Relaxed surfaces of Y7In3N2 (Cmmm)

Miller indices refer to the conventional cell with roughly a = 4.9 Å, b = 24.4 Å, c = 4.8 Å. A slab's termination, or an adsorbate's site, needn't be the most stable one. Unless it was free, the lattice is the bulk crystal's, which may come from another functional.

A (010) slab with O added as an adsorbate (In6N4OY14), relaxed in r2SCAN with the first 14 atoms held:
25
Lattice="4.7212 4.8401 0 -4.7212 4.8401 0 0 0 25.009" pbc="T T F"
Y 0 0 6.418
Y 0 4.84 6.418
In -2.361 2.42 6.636
In 2.361 2.42 6.636
N 0 0 8.805
Y 0 2.42 8.822
Y -2.361 4.84 8.811
N 0 4.84 8.805
Y 2.361 4.84 8.811
Y 0 7.26 8.822
Y 0 0 11.254
In -2.361 2.42 11.254
In 2.361 2.42 11.254
Y 0 4.84 11.254
Y -0.166 2.426 13.66
Y 2.361 4.68 13.715
N -4.698 4.834 13.717
N -0.023 4.834 13.717
Y -2.361 5.005 13.732
Y 0.166 7.266 13.66
In 2.361 2.683 15.94
In 2.361 7.012 15.903
O -2.361 5.25 16.035
Y -4.511 4.819 16.13
Y -0.21 4.819 16.13

A (010) slab with O added as an adsorbate (In6N4OY14), relaxed in r2SCAN with the first 14 atoms held:
25
Lattice="4.7212 4.8401 0 -4.7212 4.8401 0 0 0 25.009" pbc="T T F"
Y 0 0 6.418
Y 0 4.84 6.418
In -2.361 2.42 6.636
In 2.361 2.42 6.636
N 0 0 8.805
Y 0 2.42 8.822
Y -2.361 4.84 8.811
N 0 4.84 8.805
Y 2.361 4.84 8.811
Y 0 7.26 8.822
Y 0 0 11.254
In -2.361 2.42 11.254
In 2.361 2.42 11.254
Y 0 4.84 11.254
Y -2.361 4.843 13.649
Y 2.361 4.843 13.649
N 0 0.025 13.722
Y 0 2.423 13.699
N 0 4.821 13.722
Y 0 7.263 13.687
O 0 2.423 15.965
In -2.097 7.264 15.955
In 2.097 7.264 15.955
Y 0 0.238 16.139
Y 0 4.608 16.139
